Relaxed surfaces of ScPSe (Pnma)

Miller indices refer to the conventional cell with roughly a = 16.6 Å, b = 3.6 Å, c = 3.6 Å. A slab's termination, or an adsorbate's site, needn't be the most stable one. Unless it was free, the lattice is the bulk crystal's, which may come from another functional.

A (100) slab (4 P, 4 Sc and 4 Se atoms), relaxed in PBEsol:
12
Lattice="3.571 0 0 0 3.6032 0 0 0 29.2364" pbc="T T F"
Se 0.893 2.777 7.362
Sc 2.678 0.978 8.372
P 2.678 2.853 10.498
P 0.893 0.762 10.555
Sc 0.893 2.616 12.68
Se 2.678 0.823 13.604
Se 0.893 2.624 15.633
Sc 2.678 0.815 16.556
P 0.893 1.052 18.738
P 2.678 2.564 18.681
Sc 0.893 2.779 20.864
Se 2.678 0.976 21.874

A (111) slab (20 P, 20 Sc and 20 Se atoms), relaxed in PBEsol:
60
Lattice="5.073 0 0 2.5137 16.5639 0 0 0 27.2451" pbc="T T F"
Se 6.475 10.337 7.685
P 5.331 15.626 7.773
Sc 3.932 9.571 8.047
Se 3.937 12.525 8.005
Se 3.866 1.16 8.278
Sc 6.485 13.173 8.486
P 2.499 7.217 8.744
P 5.323 7.222 8.753
Sc 1.327 0.841 9.052
Se 1.309 3.821 9.061
Sc 3.882 4.916 9.463
P 5.19 15.137 9.933
P 2.611 15.124 10.048
Sc 1.392 9.125 10.321
Se 3.933 10.03 10.518
Se 6.481 11.933 10.735
Sc 3.955 12.871 10.844
P 2.727 6.784 11.019
P 5.078 6.781 11.012
Sc 3.859 0.512 11.426
Se 1.331 1.494 11.519
Se 3.873 3.485 11.657
Sc 1.341 4.436 11.85
P 2.631 14.814 12.298
P 5.174 14.783 12.49
Sc 3.928 8.621 12.852
Se 6.468 9.553 12.983
Se 3.942 11.575 13.248
Sc 6.489 12.52 13.355
P 2.514 6.338 13.612
P 5.301 6.342 13.633
Sc 1.326 0.16 13.89
Se 3.873 1.105 13.997
Se 1.346 3.127 14.262
Sc 3.886 4.059 14.393
P 5.154 14.46 14.755
P 2.625 14.43 14.947
Sc 1.4 8.244 15.395
Se 3.942 9.195 15.588
Se 6.484 11.186 15.726
Sc 3.955 12.168 15.819
P 2.737 5.899 16.233
P 5.087 5.896 16.226
Sc 6.373 16.373 16.401
Se 1.333 0.747 16.51
Se 3.882 2.65 16.727
Sc 1.35 3.555 16.924
P 2.645 14.12 17.197
P 5.138 14.107 17.312
Sc 3.933 7.764 17.782
Se 1.433 8.859 18.184
Sc 6.487 11.839 18.194
P 2.491 5.458 18.492
P 5.316 5.463 18.501
Sc 3.843 16.071 18.759
Se 3.949 11.52 18.967
Se 3.877 0.155 19.24
Sc 3.883 3.109 19.198
P 4.997 13.617 19.472
Se 1.34 2.343 19.56

A (211) slab (20 P, 20 Sc and 20 Se atoms), relaxed in PBEsol:
60
Lattice="5.073 0 0 -0.0456 17.1366 0 0 0 25.8637" pbc="T T F"
Se 3.871 2.031 7.42
Se 1.312 10.667 7.529
Sc 1.335 1.411 7.75
Sc 3.85 9.911 7.841
Se 1.33 4.158 8.133
P 0.21 7.431 8.264
P 2.43 7.433 8.265
Se 3.844 12.661 8.273
P 0.194 15.931 8.262
P 2.404 15.933 8.264
Sc 3.865 4.96 8.605
Sc 1.306 13.466 8.684
Sc 3.874 0.598 9.894
Sc 1.315 9.174 10.018
Se 1.336 1.49 10.256
P 2.689 6.694 10.422
P 5.03 6.695 10.423
Se 3.85 10.022 10.364
P 2.661 15.288 10.467
P 5.012 15.289 10.466
Se 3.868 3.387 10.696
Se 1.309 11.937 10.806
Sc 1.33 4.276 10.942
Sc 3.844 12.799 11.067
Sc 1.295 16.943 12.345
Sc 3.855 8.315 12.456
Se 3.876 0.709 12.586
Se 1.317 9.227 12.689
P 0.209 5.939 12.93
P 2.441 5.942 12.934
P 0.178 14.508 12.932
P 2.427 14.509 12.932
Se 1.334 2.654 13.174
Se 3.848 11.172 13.278
Sc 3.869 3.566 13.408
Sc 1.31 12.074 13.518
Sc 3.834 16.218 14.797
Sc 1.321 7.605 14.921
Se 1.296 17.081 15.058
Se 3.856 8.494 15.168
P 2.693 5.186 15.441
P 5.035 5.186 15.442
P 2.666 13.728 15.398
P 5.017 13.729 15.397
Se 3.873 1.859 15.5
Se 1.314 10.391 15.607
Sc 1.336 2.707 15.845
Sc 3.849 11.282 15.969
Sc 1.299 15.551 17.18
Sc 3.859 6.921 17.258
P 0.22 4.448 17.599
P 2.44 4.45 17.6
P 0.201 13.085 17.599
P 2.411 13.086 17.602
Se 3.834 16.357 17.591
Se 1.321 7.723 17.731
Sc 3.874 1.97 18.023
Sc 1.315 10.47 18.114
Se 1.339 1.214 18.335
Se 3.852 9.85 18.444

A (211) slab (20 P, 20 Sc and 20 Se atoms), relaxed in PBEsol:
60
Lattice="5.073 0 0 -0.0456 17.1366 0 0 0 26.841" pbc="T T F"
Se 1.25 3.298 7.542
Se 4.025 11.865 7.544
P -0.016 6.111 7.871
P 0.214 14.686 7.874
Sc 3.781 3.807 8.188
Sc 1.494 12.379 8.188
Se 3.991 8.107 8.815
Se 1.273 16.683 8.83
Sc 1.46 7.575 9.426
Sc 3.803 16.144 9.429
Se 3.801 1.854 9.924
P 0.053 5.274 9.948
Se 1.483 10.422 9.922
P 0.145 13.844 9.949
P 2.649 5.257 10.043
P 2.622 13.826 10.045
Sc 1.277 2.943 10.342
Sc 4.003 11.512 10.342
Sc 3.978 6.897 11.755
Sc 1.286 15.468 11.755
Se 1.437 7.784 11.983
Se 3.823 16.354 11.986
P 2.663 4.496 12.189
P 2.612 13.066 12.19
P 0.077 4.444 12.329
P 0.124 13.013 12.33
Se 1.318 1.14 12.357
Se 3.974 9.706 12.355
Sc 3.849 2.055 12.724
Sc 1.439 10.622 12.723
Sc 1.451 6.072 14.117
Sc 3.816 14.642 14.118
P 0.151 3.683 14.512
Se 3.983 6.986 14.484
P 0.058 12.251 14.511
Se 1.281 15.557 14.486
P 2.638 3.631 14.652
P 2.644 12.197 14.651
Se 3.864 0.343 14.857
Se 1.432 8.91 14.855
Sc 1.323 1.23 15.086
Sc 3.969 9.795 15.086
Sc 4.024 5.183 16.499
Sc 1.252 13.751 16.499
P 2.652 2.869 16.798
P 2.633 11.437 16.796
P 0.174 2.852 16.893
Se 1.499 6.273 16.917
P 0.037 11.419 16.892
Se 3.772 14.841 16.919
Sc 3.84 0.551 17.415
Sc 1.452 9.119 17.412
Se 1.31 0.019 18.026
Se 3.982 8.58 18.011
Sc 1.52 4.32 18.653
Sc 3.762 12.884 18.653
P 0.244 2.016 18.97
P 5.042 10.578 18.967
Se 4.051 4.829 19.299
Se 1.23 13.398 19.297

A (111) slab (20 P, 20 Sc and 20 Se atoms), relaxed in PBEsol:
60
Lattice="5.073 0 0 2.5137 16.5639 0 0 0 27.2276" pbc="T T F"
Se 3.845 2.643 7.654
P 4.967 7.981 7.766
Sc 1.315 1.958 8.024
Se 1.304 4.874 7.973
Se 3.914 10.066 8.281
Sc 3.827 5.513 8.467
P 2.71 16.08 8.796
P 5.008 16.093 8.79
Sc 6.453 9.764 9.063
Se 6.469 12.687 9.094
Sc 3.892 13.799 9.52
P 5.11 7.47 9.917
P 2.627 7.456 10.047
Sc 3.857 1.427 10.271
Se 1.314 2.352 10.497
Se 3.832 4.254 10.7
Sc 1.282 5.19 10.822
P 2.541 15.661 11.07
P 5.186 15.658 11.078
Sc 3.926 9.399 11.44
Se 6.453 10.366 11.544
Se 3.905 12.354 11.706
Sc 6.435 13.275 11.905
P 2.599 7.123 12.292
P 5.135 7.092 12.488
Sc 1.321 0.902 12.803
Se 3.851 1.878 12.928
Se 1.297 3.88 13.213
Sc 3.821 4.819 13.325
P 2.502 15.204 13.628
P 5.221 15.205 13.599
Sc 1.389 9.026 13.902
Se 3.912 9.965 14.015
Se 6.431 11.967 14.3
Sc 3.889 12.943 14.424
P 5.147 6.753 14.74
P 2.611 6.722 14.936
Sc 3.848 0.57 15.323
Se 1.304 1.491 15.522
Se 3.83 3.479 15.684
Sc 1.284 4.446 15.787
P 2.537 14.751 16.149
P 5.183 14.749 16.158
Sc 3.927 8.655 16.405
Se 6.45 9.591 16.527
Se 3.896 11.493 16.73
Sc 6.426 12.418 16.957
P 2.583 6.389 17.181
P 5.173 6.376 17.31
Sc 1.318 0.046 17.707
Se 3.814 1.158 18.133
Sc 3.83 4.081 18.165
P 2.715 14.316 18.437
P 5.014 14.33 18.432
Sc 1.383 8.333 18.761
Se 1.296 3.78 18.946
Sc 3.894 11.887 19.204
Se 3.906 8.971 19.254
P 5.316 5.864 19.462
Se 6.437 11.202 19.574

A (011) slab (20 P, 20 Sc and 20 Se atoms), relaxed in PBEsol:
60
Lattice="5.073 0 0 0 16.3685 0 0 0 27.4628" pbc="T T F"
Se 3.885 11.213 7.306
Se 1.348 13.34 7.306
Sc 1.348 10.526 7.775
Sc 3.885 14.026 7.775
P 2.777 8.282 8.838
P 4.994 8.282 8.838
P 0.24 16.271 8.838
P 2.457 16.271 8.838
Se 1.349 3.088 9.582
Se 3.885 5.096 9.582
Sc 3.885 2.207 9.827
Sc 1.349 5.978 9.827
Sc 3.885 10.413 10.092
Sc 1.348 14.14 10.092
Se 1.348 11.322 10.154
Se 3.885 13.231 10.154
P 2.717 0.006 11.116
P 5.054 0.007 11.116
P 0.18 8.178 11.116
P 2.517 8.178 11.116
Sc 1.349 2.186 12.237
Sc 3.885 5.998 12.237
Se 3.885 3.098 12.285
Se 1.349 5.086 12.285
Sc 1.348 10.32 12.648
Se 3.884 11.265 12.648
Se 1.348 13.288 12.648
Sc 3.885 14.232 12.648
P 0.235 0 13.731
P 2.461 0 13.731
P 2.771 8.184 13.731
P 4.998 8.185 13.731
Sc 3.884 2.136 14.814
Se 1.348 3.081 14.815
Se 3.885 5.103 14.815
Sc 1.348 6.048 14.814
Sc 3.884 10.37 15.226
Se 1.347 11.282 15.178
Se 3.884 13.271 15.178
Sc 1.347 14.182 15.226
P 0.179 8.191 16.347
P 2.516 8.191 16.347
P 2.715 16.362 16.347
P 5.052 16.362 16.347
Se 3.884 3.137 17.309
Se 1.348 5.047 17.309
Sc 1.348 2.228 17.371
Sc 3.884 5.956 17.371
Sc 1.347 10.391 17.635
Sc 3.884 14.162 17.635
Se 3.884 11.272 17.88
Se 1.347 13.281 17.88
P 0.239 0.097 18.625
P 2.456 0.097 18.625
P 2.775 8.087 18.625
P 4.992 8.087 18.625
Sc 3.884 2.342 19.687
Sc 1.348 5.842 19.687
Se 1.348 3.029 20.157
Se 3.884 5.156 20.157
